Relaxed structures from a DFT study of the asymmetric 27.8° grain boundary (2 -8 7)/(-10 4 1) (Σ13) in fluorite CoSi2

They can include metastable forms and reference structures, such as a clean host or a free molecule. Learned potentials proposed many of the starting structures, and made any amorphous part.

A form of the boundary (128 Co and 256 Si atoms), relaxed in r2SCAN:
384
Lattice="9.9445 0 -0.0028 -4.2619 15.3666 -0.0049 -2.5514 6.7146 31.7838" pbc="T T T"
Si -1.008 3.828 -0.002
Si 6.682 11.526 0.004
Si 1.082 0.769 0.243
Si -1.071 8.444 0.235
Co -3.204 13.83 0.191
Co -1.134 10.742 0.369
Si 1.118 5.337 0.488
Si -1.066 13.041 0.543
Co 1.062 7.635 0.59
Si 3.229 2.28 0.723
Si 1.01 9.945 0.704
Co 3.262 4.572 0.892
Si 3.206 6.87 0.996
Si 1.053 14.537 0.996
Co 5.348 1.477 1.086
Si 3.107 11.444 1.214
Si 5.398 3.779 1.252
Si 7.475 0.698 1.413
Co 3.176 13.747 1.362
Si 5.319 8.39 1.49
Co 5.236 10.686 1.62
Si 7.504 5.287 1.727
Co 7.456 7.602 1.834
Si 5.322 12.974 1.75
Si -0.323 2.196 1.904
Si -2.547 9.907 1.976
Co -0.29 4.482 2.108
Si -0.367 6.794 2.17
Co 1.817 1.419 2.331
Si -2.485 14.47 2.26
Si 1.864 3.725 2.493
Si -0.453 11.378 2.46
Si 1.745 8.31 2.647
Si 3.944 0.608 2.684
Co -0.317 13.669 2.674
Co 1.656 10.578 2.81
Si 3.996 5.236 2.946
Si 1.838 12.882 3.038
Co 3.902 7.566 3.092
Si 6.073 2.126 3.159
Si 3.838 9.826 3.256
Si 3.969 14.449 3.33
Co 6.131 4.431 3.386
Si 6.028 6.728 3.4
Co 8.196 1.354 3.502
Si 8.254 3.664 3.721
Si 5.864 11.329 3.681
Si -1.823 8.229 3.905
Si -3.87 15.933 3.887
Co 5.965 13.593 3.971
Si 0.394 5.203 4.118
Co -1.936 10.616 4.148
Si -1.796 12.95 4.216
Co 0.305 7.498 4.256
Si 2.628 2.073 4.363
Si 0.217 9.758 4.432
Si 2.415 6.685 4.482
Co 2.683 4.427 4.658
Co 4.73 1.196 4.769
Si 2.29 11.08 4.839
Si 0.357 14.294 4.762
Si 4.786 3.513 4.971
Si 2.571 15.557 5.01
Co 3.331 13.099 5.102
Si 6.464 9.451 5.316
Si 4.367 8.085 5.368
Si 8.92 1.969 5.537
Si 6.843 5.013 5.503
Co 6.65 7.294 5.525
Co 4.464 10.516 5.452
Si 1.101 3.494 5.841
Co 1.109 1.315 5.938
Si 5.402 12.533 5.948
Si -3.005 14.47 5.882
Co -0.86 4.478 5.988
Si -1.077 6.79 5.977
Si -0.977 11.496 5.976
Si 1.165 8.068 6.356
Co -0.987 13.715 6.494
Si -1.023 16.035 6.487
Co 0.844 10.295 6.619
Co 2.934 6.554 6.657
Si 5.425 1.784 6.814
Co -3.08 10.849 6.903
Si 3.33 4.373 6.954
Co 3.266 16.169 7.013
Si 5.35 6.238 7.07
Si 2.756 11.495 7.06
Si 7.586 3.23 7.167
Si 0.878 5.568 7.215
Si 3.843 13.928 7.224
Co 5.567 3.989 7.272
Si 7.376 8.357 7.448
Co 3.145 9.264 7.429
Si -4.439 15.809 7.602
Si 1.586 2.415 7.88
Si 0.433 12.447 7.937
Co -3.742 13.56 7.88
Si -1.072 10.308 7.985
Co -0.351 8.22 8.154
Si 5.316 9.598 8.335
Co 3.718 2.612 8.422
Si 3.876 7.457 8.495
Si 1.97 15.003 8.452
Si -0.671 3.926 8.735
Co 2.562 12.857 8.816
Si -1.578 13.783 8.844
Co 6.036 7.417 8.995
Si -3.077 11.672 8.969
Si 3.611 17.102 8.958
Si 1.756 8.505 9.156
Si 0.337 6.318 9.275
Si 0.009 16.018 9.348
Si 3.247 10.658 9.437
Si 5.607 3.018 9.535
Si 6.673 5.276 9.516
Co -4.165 17.21 9.45
Co -0.923 11.719 9.718
Si 4.728 12.896 9.673
Co 2.521 6.325 9.837
Si -1.798 7.425 9.904
Si -3.645 14.981 9.915
Si -0.284 9.576 10.247
Si -2.023 17.29 10.19
Co 5.361 10.765 10.331
Co 2.107 16.333 10.332
Si 3.373 4.186 10.362
Co -1.152 5.249 10.502
Si 1.214 11.92 10.493
Si 4.698 6.452 10.691
Co -1.496 15.133 10.731
Si 2.687 14.129 10.788
Si 6.093 8.676 10.943
Co 1.847 9.773 11.039
Si 4.28 16.319 11.11
Si -0.235 3.237 11.28
Co 5.484 4.385 11.319
Si -2.409 10.863 11.266
Si 1.14 5.393 11.443
Si -0.881 13.071 11.534
Co 4.857 14.202 11.547
Si 2.569 7.668 11.68
Co -1.702 8.741 11.791
Si 0.577 15.368 11.779
Co 1.954 3.301 11.983
Si 3.977 9.905 11.951
Si 1.909 17.681 12.103
Si 5.468 12.098 12.221
Si 7.577 4.448 12.267
Si -1.001 6.64 12.412
Co 1.255 13.261 12.352
Si -2.964 14.344 12.405
Co 4.697 7.799 12.547
Si 0.446 8.895 12.677
Si -1.593 16.552 12.652
Si 4.05 3.487 12.908
Si 1.905 11.126 12.929
Co 4.069 17.717 12.877
Co -2.341 12.238 13.092
Si 5.45 5.718 13.188
Si 3.397 13.379 13.181
Co 1.148 6.773 13.252
Si 6.842 7.914 13.42
Si 4.805 15.578 13.452
Co 0.483 16.751 13.598
Si -1.652 10.12 13.672
Si -3.709 17.828 13.652
Co 4.033 11.265 13.814
Si 1.915 4.684 13.88
Si -0.196 12.383 13.938
Co 7.575 5.824 14.081
Si 3.283 6.933 14.145
Si 1.228 14.639 14.202
Co -3.005 15.719 14.253
Si 4.734 9.159 14.408
Co 0.483 10.266 14.532
Si 2.63 16.857 14.462
Si 8.299 3.73 14.701
Si 6.167 11.396 14.674
Co 4.032 4.839 14.757
Si -0.233 5.942 14.899
Si -2.312 13.624 14.924
Co 3.366 14.753 15.03
Si 1.171 8.153 15.128
Si -0.905 15.858 15.182
Co 6.866 9.287 15.268
Si 2.609 10.415 15.403
Si 0.488 18.114 15.43
Co 0.509 3.832 15.485
Si 6.151 4.971 15.668
Si 4.065 12.651 15.659
Co -0.18 13.766 15.79
Si 7.56 7.197 15.91
Si -4.438 14.872 15.875
Co 3.302 8.303 15.996
Si -0.943 9.418 16.127
Si -3.029 17.098 16.117
Co 2.613 18.237 16.301
Si 2.634 3.954 16.356
Si 0.514 11.653 16.383
Co -3.744 12.782 16.518
Si 4.027 6.21 16.604
Si 1.951 13.915 16.658
Co -0.243 7.315 16.756
Si 5.434 8.444 16.862
Si 3.355 16.126 16.887
Co -0.909 17.229 17.028
Si -3.045 10.673 17.112
Si -5.177 18.339 17.085
Si 0.493 5.211 17.324
Co 2.639 11.802 17.254
Si -1.612 12.91 17.378
Co 6.127 6.35 17.533
Si 1.894 7.43 17.584
Si -0.161 15.135 17.641
Co -4.452 16.245 17.705
Si 3.318 9.686 17.848
Si 1.207 17.385 17.905
Co -0.911 10.803 17.972
Si 6.831 4.24 18.133
Si 4.774 11.949 18.113
Co 2.64 5.318 18.187
Si -1.683 6.49 18.334
Si -3.72 14.155 18.366
Co 1.974 15.296 18.534
Si -0.274 8.689 18.605
Si -2.327 16.351 18.598
Co 5.463 9.831 18.694
Co -0.947 4.352 18.909
Si 1.217 10.943 18.857
Si -0.927 18.581 18.878
Si 4.715 5.517 19.133
Si 2.676 13.173 19.109
Co -1.575 14.27 19.238
Si 6.086 7.725 19.38
Co 1.867 8.808 19.434
Si 4.123 15.428 19.374
Si -4.455 17.621 19.519
Si -2.345 9.97 19.565
Si 1.213 4.388 19.683
Si -0.855 12.163 19.835
Co 1.168 18.768 19.803
Si 2.546 6.701 20.007
Co 4.824 13.328 19.995
Si 0.553 14.401 20.106
Co -1.735 7.867 20.238
Si 4.004 8.997 20.252
Si 1.982 16.675 20.342
Si 5.531 11.206 20.52
Co -2.362 17.684 20.467
Si 3.357 18.832 20.506
Si -1.158 5.75 20.676
Co 1.275 12.296 20.747
Si -2.97 13.393 20.842
Si 0.435 7.939 20.998
Co 4.618 6.935 21.055
Si -1.575 15.617 21.094
Si 1.908 10.148 21.292
Co 4.274 16.819 21.284
Si -0.25 17.883 21.424
Co 1.016 5.736 21.454
Co -2.239 11.303 21.455
Si 3.407 12.492 21.539
Si 5.145 4.778 21.596
Si 6.767 7.087 21.871
Si 4.921 14.644 21.882
Co 0.601 15.743 21.949
Si -1.605 9.173 22.113
Co 4.045 10.349 22.068
Co 7.287 4.858 22.335
Si -0.125 11.411 22.349
Si -3.551 16.792 22.27
Si -2.485 19.05 22.251
Si 3.113 6.05 22.438
Si 2.785 15.751 22.511
Si 1.366 13.563 22.63
Si -0.489 4.967 22.828
Si 6.199 10.396 22.817
Co -2.914 14.652 22.791
Si 4.7 8.285 22.942
Co 0.56 9.212 22.97
Si 3.793 18.143 23.05
Si 1.152 7.066 23.334
Si -0.754 14.612 23.291
Co -0.596 19.457 23.364
Si -2.193 12.471 23.451
Co 3.473 13.848 23.632
Si 2.689 9.622 23.849
Si 4.195 11.761 23.801
Co 6.864 8.508 23.906
Si 1.536 19.654 23.906
Si 7.561 6.26 24.184
Si -4.254 13.711 24.338
Co -0.022 12.804 24.357
Co -2.444 18.08 24.513
Si -0.721 8.141 24.562
Si 2.244 16.501 24.571
Si -4.464 18.839 24.619
Si 0.366 10.573 24.726
Si -2.228 15.831 24.716
Co -0.143 5.9 24.773
Si -0.207 17.696 24.831
Co 6.202 11.219 24.883
Si -2.302 20.285 24.972
Co 0.188 15.515 25.128
Co 2.278 11.774 25.166
Si 4.146 6.034 25.299
Co 4.109 8.354 25.292
Si 1.957 14 25.43
Si -2.279 9.535 25.838
Si 4.099 10.573 25.81
Si 4.199 15.279 25.808
Co 3.982 17.59 25.798
Co 2.013 20.753 25.848
Si 6.127 7.599 25.903
Si 2.022 18.574 25.945
Si -5.798 20.1 26.248
Co -1.342 11.552 26.334
Co -3.528 14.774 26.261
Si -3.721 17.056 26.283
Si -1.244 13.983 26.418
Si -3.342 12.617 26.47
Co -0.208 8.97 26.684
Si 0.552 6.512 26.776
Si -1.664 18.556 26.814
Si 0.832 10.988 26.947
Si 2.766 7.775 27.024
Co -1.608 20.873 27.017
Co 0.439 17.641 27.128
Si 0.707 15.384 27.304
Si 2.905 12.311 27.354
Si 0.494 19.995 27.423
Co 2.817 14.57 27.53
Si 4.918 9.118 27.57
Co 5.058 11.453 27.638
Si 2.729 16.866 27.667
Co -2.843 8.476 27.815
Si 6.992 6.135 27.899
Si 4.945 13.84 27.88
Si -2.742 10.739 28.105
Si -5.131 18.404 28.065
Co -5.073 20.715 28.284
Si -2.905 15.34 28.386
Co -3.009 17.638 28.4
Si -0.846 7.619 28.456
Si -0.716 12.242 28.53
Si -2.951 19.942 28.627
Si 1.285 9.187 28.748
Co -0.78 14.502 28.694
Si -0.873 16.833 28.84
Co 1.467 11.491 28.976
Co 3.439 8.399 29.112
Si 1.377 13.758 29.139
Si -0.822 21.461 29.102
Si 3.575 10.69 29.326
Si 1.258 18.343 29.293
Si 5.607 7.599 29.526
Co 1.305 20.649 29.455
Si 3.489 15.274 29.616
Co 3.412 17.587 29.678
Si 5.669 12.162 29.81
Si 3.445 19.872 29.882
Si -2.199 9.094 30.036
Co -4.333 14.466 29.952
Si -4.382 16.782 30.059
Co -2.114 11.383 30.166
Si -2.197 13.679 30.295
Co -0.054 8.322 30.424
Si -4.353 21.371 30.373
Si -2.276 18.29 30.533
Si 0.015 10.625 30.571
Co -2.226 20.591 30.699
Si 2.07 7.531 30.79
Si -0.083 15.199 30.79
Co -0.139 17.497 30.894
Si 2.113 12.123 31.082
Si -0.106 19.789 31.063
Si 4.189 9.027 31.243
Co 2.06 14.433 31.196
Si 2.004 16.732 31.298
Co 4.256 11.327 31.417
Si 2.04 21.299 31.543
Co 6.326 8.239 31.595
Si 4.193 13.625 31.551

A form of the boundary (125 Co and 250 Si atoms), relaxed in r2SCAN:
375
Lattice="9.9445 0 -0.0067 -4.2619 15.3666 0.0005 -1.2274 -5.9964 31.2041" pbc="T T T"
Si -1.054 3.832 0.034
Co -1.052 6.13 0.134
Si 1.067 0.756 0.245
Si -1.073 8.433 0.185
Co 1.081 3.048 0.392
Si 1.081 5.347 0.533
Si -1.079 13.041 0.473
Co 3.208 -0.024 0.588
Si 3.231 2.277 0.711
Si 1.087 9.957 0.673
Co 1.05 12.253 0.929
Si 3.189 6.85 1.006
Si 1.063 14.55 1.018
Co 3.204 9.163 1.08
Si 5.357 3.774 1.169
Si 3.194 11.466 1.228
Co 5.321 6.07 1.404
Si 7.421 0.661 1.523
Si 5.327 8.376 1.466
Co 7.461 2.965 1.635
Si 7.468 5.274 1.724
Si 5.287 12.965 1.719
Co 9.566 -0.1 1.847
Si -2.49 9.886 1.933
Si -0.336 2.207 2
Co -2.524 12.184 2.068
Si -0.334 6.791 2.207
Co -0.323 9.088 2.228
Si -2.495 14.49 2.156
Si 1.793 3.709 2.471
Si -0.393 11.393 2.451
Si 3.913 0.642 2.677
Co 1.783 5.993 2.663
Si 1.809 8.288 2.667
Co 3.989 2.955 2.786
Si 3.933 5.25 3.024
Si 1.692 12.858 3.048
Co 6.004 -0.211 3.174
Si 3.896 9.813 3.168
Si 6.095 2.097 3.274
Si 6.031 6.742 3.449
Co 3.87 12.117 3.363
Si 3.9 14.408 3.476
Co 6.021 9.049 3.558
Si 8.194 3.643 3.692
Si 6.023 11.347 3.691
Co -1.769 5.953 3.802
Si -1.781 8.274 3.8
Si 0.331 0.552 3.895
Co 0.37 2.856 4.136
Si -1.802 12.859 4.09
Si 0.465 9.737 4.214
Co 2.464 -0.227 4.253
Si 2.533 2.138 4.328
Si 0.346 5.15 4.264
Si 2.444 6.65 4.721
Si 0.318 14.268 4.742
Si 4.779 3.623 4.818
Co 2.543 8.93 4.818
Co 0.117 11.894 4.758
Si 2.415 11.235 4.882
Co 4.679 5.944 5.207
Si 4.677 8.179 5.155
Si 6.699 0.439 5.265
Si 6.806 5.042 5.354
Co 6.884 2.771 5.467
Si 4.639 12.666 5.458
Co 8.871 -0.353 5.62
Si -1.019 1.916 5.614
Co -1.1 9.245 5.729
Si 6.591 9.682 5.662
Si -3.198 14.14 5.706
Si -1.18 6.769 5.795
Co -2.972 11.881 5.878
Si 3.246 0.675 6.119
Si 0.882 8.264 6.151
Co 3.437 2.871 6.343
Si 1.122 3.428 6.259
Si 3.024 5.031 6.523
Co 0.9 5.888 6.469
Si 1.085 12.69 6.699
Co 5.175 -0.438 6.889
Si 3.425 9.435 6.871
Si -0.89 11.36 6.964
Co 3.17 11.7 6.963
Si 7.37 -1.277 7.104
Si 5.5 1.82 7.053
Si 0.274 0.284 7.34
Co 6.934 6.195 7.327
Si -2.244 8.425 7.393
Si 7.628 3.637 7.539
Si 4.562 6.583 7.487
Co 5.459 8.664 7.502
Si 5.419 11.102 7.553
Co 1.807 1.788 7.775
Si -2.623 13.057 7.884
Co -0.15 9.442 8.046
Si -0.78 5.705 8.058
Si 3.095 0.024 8.339
Si 1.171 7.481 8.316
Si 4.025 3.059 8.507
Co -0.003 3.643 8.475
Si 2.02 10.165 8.602
Co -0.443 13.297 8.589
Si 5.786 4.906 8.934
Co 3.268 8.086 8.925
Si 3.666 12.467 8.951
Si 9.217 -0.801 9.145
Co 6.261 2.711 9.239
Co 5.137 0.364 9.276
Si -2.735 7.01 9.364
Si 0.636 1.656 9.542
Co -4.102 12.472 9.525
Si 2.057 3.758 9.606
Si -1.534 9.211 9.645
Si 0.043 11.269 9.56
Co -0.513 7.192 9.839
Si 5.717 -1.756 9.868
Si 3.753 6.062 9.909
Si 7.162 0.673 10.101
Co 2.916 1.621 10.08
Si 5.199 8.311 10.075
Si -1.475 2.844 10.159
Si -3.473 10.531 10.445
Co 2.227 11.592 10.405
Si -1.973 12.695 10.441
Si 0.042 5.02 10.483
Si 3.586 -0.476 10.812
Co 5.84 6.153 10.828
Si 1.624 7.295 10.755
Co -0.725 0.649 10.879
Si 2.996 9.461 10.949
Si 4.988 1.863 11.083
Si 6.453 4.007 11.296
Co 2.221 5.173 11.321
Co -1.356 10.636 11.27
Si 4.362 11.712 11.302
Si 0.093 -1.467 11.482
Co 5.712 -0.282 11.632
Si -1.942 6.267 11.618
Si 1.469 0.801 11.78
Si -0.572 8.5 11.858
Co 5.075 9.626 11.918
Si 2.898 3.035 11.998
Si 0.819 10.745 12.04
Co -1.335 4.132 12.068
Co 2.2 -1.303 12.325
Si 4.337 5.297 12.338
Si 2.193 12.973 12.289
Si 7.843 -0.172 12.543
Si 5.771 7.533 12.627
Co 1.575 8.64 12.576
Si -0.658 2.04 12.753
Co 5.028 3.185 12.893
Si -2.752 9.757 12.866
Si 0.792 4.299 12.972
Co 8.61 -2.267 13.093
Si -1.348 11.999 13.077
Si 4.332 -1.156 13.274
Si 2.225 6.516 13.25
Co -2.004 7.644 13.414
Si 5.735 1.07 13.513
Si 3.661 8.766 13.524
Co 1.492 2.184 13.58
Si 7.184 3.317 13.734
Si 5.058 10.999 13.775
Co 0.796 12.108 13.878
Si 0.794 -2.143 13.984
Si -1.328 5.504 13.99
Si 2.196 0.072 14.218
Co 4.327 6.659 14.174
Si 0.144 7.788 14.238
Co 7.87 1.206 14.364
Si 3.613 2.326 14.502
Si 1.53 9.999 14.474
Co -2.766 11.138 14.675
Si 2.938 12.223 14.707
Si 5.051 4.555 14.759
Co 0.803 5.666 14.833
Si 8.61 -0.895 14.953
Si 6.486 6.788 14.998
Co 4.31 0.214 15.115
Si 0.075 1.333 15.189
Si -2.021 9.027 15.255
Si 1.518 3.562 15.44
Co 3.647 10.132 15.375
Si -0.615 11.249 15.481
Co 7.189 4.683 15.595
Si 5.049 -1.883 15.722
Co 0.788 -0.767 15.827
Si 2.917 5.803 15.762
Si 6.455 0.338 15.947
Si 4.36 8.032 16.014
Co 0.124 9.151 16.088
Si -2.052 2.577 16.204
Si -4.175 10.26 16.25
Co 3.631 3.699 16.37
Si -0.617 4.81 16.444
Si 1.497 -2.858 16.496
Co 7.2 -1.773 16.527
Si 2.904 -0.634 16.728
Si 0.821 7.039 16.7
Co -3.436 8.16 16.839
Si 4.29 1.578 16.964
Co 0.107 2.706 17.028
Si 2.238 9.293 16.984
Si 5.763 3.861 17.213
Si 3.641 11.508 17.219
Co 3.639 -2.743 17.324
Si -0.624 -1.634 17.428
Si -2.749 6.048 17.469
Co 2.942 7.181 17.622
Si 0.773 0.599 17.678
Si -1.301 8.295 17.689
Co 6.438 1.721 17.789
Si 0.103 10.522 17.928
Si 2.209 2.849 17.952
Si 5.783 -2.633 18.125
Co -4.176 11.632 18.109
Si 3.643 5.066 18.23
Si 7.187 -0.392 18.337
Co -0.594 6.18 18.31
Si 5.092 7.325 18.449
Co 2.859 0.725 18.627
Si -1.337 1.832 18.575
Si -3.408 9.537 18.659
Si 2.242 -3.608 18.914
Si 0.097 4.068 18.865
Co 2.234 10.669 18.878
Co 5.769 5.233 19.135
Si 3.615 -1.38 19.162
Si 1.537 6.331 19.205
Co -0.641 -0.261 19.284
Si 5.007 0.865 19.345
Si 2.965 8.564 19.423
Si 6.376 3.098 19.585
Co -1.277 9.647 19.57
Si 4.341 10.832 19.72
Si 0.073 -2.347 19.9
Co 5.79 -1.271 19.932
Co 2.213 4.192 19.881
Si -2.019 5.358 19.907
Si -0.553 7.502 20.12
Si 1.438 -0.096 20.253
Co 5.159 8.716 20.324
Si 2.81 2.071 20.447
Co -1.405 3.213 20.375
Si 0.848 9.841 20.39
Si 4.393 4.345 20.719
Si 6.407 -3.33 20.761
Co 2.208 -2.227 20.797
Si 7.907 -1.166 20.758
Si 5.909 6.522 21.043
Si -0.765 1.054 21.127
Co 1.518 7.744 21.122
Si -2.727 8.692 21.102
Si 0.681 3.303 21.293
Si -1.283 11.121 21.335
Co 4.948 2.173 21.364
Si 4.392 -1.903 21.643
Si 5.969 0.154 21.557
Si 2.378 5.607 21.597
Co 8.536 -3.106 21.677
Si 3.798 7.709 21.66
Si 7.17 2.355 21.838
Co -0.702 9.002 21.926
Co -1.827 6.655 21.964
Si -4.782 10.166 22.057
Si 0.768 -3.101 22.251
Co 1.166 1.28 22.278
Si -1.352 4.46 22.268
Co 4.878 -3.931 22.613
Si 2.414 -0.799 22.6
Co 4.437 5.722 22.727
Si 0.409 6.306 22.695
Si 3.263 1.885 22.886
Si 1.34 9.341 22.864
Si 5.214 3.66 23.144
Co 4.585 -0.077 23.156
Si 7.057 -3.692 23.319
Co 2.628 7.578 23.427
Si -0.985 -1.737 23.649
Co -1.025 0.701 23.701
Si -0.127 2.783 23.716
Si -3.193 5.728 23.664
Si 6.678 0.94 23.81
Co -2.499 3.171 23.875
Si 4.161 9.081 23.862
Si -1.065 7.545 24.15
Si -2.936 10.642 24.099
Co 1.265 -2.334 24.239
Si 5.325 -1.995 24.238
Si 1.01 -0.07 24.331
Co -0.741 9.803 24.314
Si 3.349 -3.325 24.504
Co 3.534 3.477 24.733
Si 1.411 4.334 24.679
Si 3.313 5.937 24.943
Co 0.997 6.494 24.859
Si 3.552 1.102 25.051
Si 1.188 8.69 25.083
Co 7.407 -2.515 25.324
Si 5.614 2.597 25.408
Si 7.632 -4.775 25.496
Si -2.157 -0.316 25.54
Co 5.534 0.121 25.473
Si 5.454 7.449 25.589
Co -4.437 9.719 25.583
Si -0.205 -3.3 25.745
Co -2.449 6.594 25.735
Si -2.372 4.323 25.849
Si -2.265 8.927 25.938
Si -0.243 1.186 26.047
Co -0.245 3.422 25.996
Si 2.02 -1.869 26.32
Co 4.317 -2.529 26.445
Co 1.891 0.435 26.384
Si -0.345 5.742 26.384
Si 4.116 -4.903 26.461
Si 1.99 2.716 26.482
Si 4.089 4.215 26.938
Si 1.901 7.227 26.874
Co 1.97 9.592 26.949
Si 3.969 -0.372 26.989
Si 6.236 -3.494 27.112
Co 4.065 6.509 27.066
Si 4.103 8.813 27.307
Si 6.215 1.091 27.402
Co 6.204 3.412 27.4
Si -1.589 -1.982 27.512
Si -3.76 5.723 27.51
Co -1.587 0.316 27.644
Si 0.535 -5.043 27.727
Co 0.565 -2.751 27.84
Si -1.597 2.624 27.753
Si -1.661 7.268 27.928
Si 0.539 -0.447 28.034
Co -1.569 9.576 28.028
Si 2.742 -3.493 28.154
Si 0.502 4.116 28.178
Co 0.445 6.411 28.417
Si 2.625 1.077 28.535
Co 2.651 3.372 28.539
Si 0.521 8.723 28.525
Si 2.641 5.657 28.731
Si 4.828 -2.028 28.751
Si 6.93 -5.125 29.046
Co 4.757 0.277 28.974
Si 4.768 2.575 28.996
Co 6.958 -2.819 29.134
Si 4.77 7.158 29.202
Si 6.924 -0.521 29.269
Co -5.132 9.466 29.355
Si -0.852 -3.599 29.483
Si -3.034 4.091 29.479
Co -3.027 6.401 29.567
Si -0.893 0.989 29.736
Si -2.986 8.704 29.679
Co -0.886 3.295 29.799
Si 1.24 -2.101 29.974
Si -0.923 5.591 30.033
Co 1.231 0.202 30.123
Si 3.371 -5.185 30.184
Si 1.245 2.515 30.196
Co 3.384 -2.888 30.273
Si 3.347 -0.592 30.53
Si 1.204 7.089 30.491
Co 1.226 9.389 30.615
Si 5.514 -3.676 30.73
Si 3.353 4.018 30.67
Co 3.354 6.317 30.81
Si 5.507 0.933 31.017
Si 3.367 8.609 30.957
Co 5.486 3.236 31.068
Si 5.488 5.534 31.168
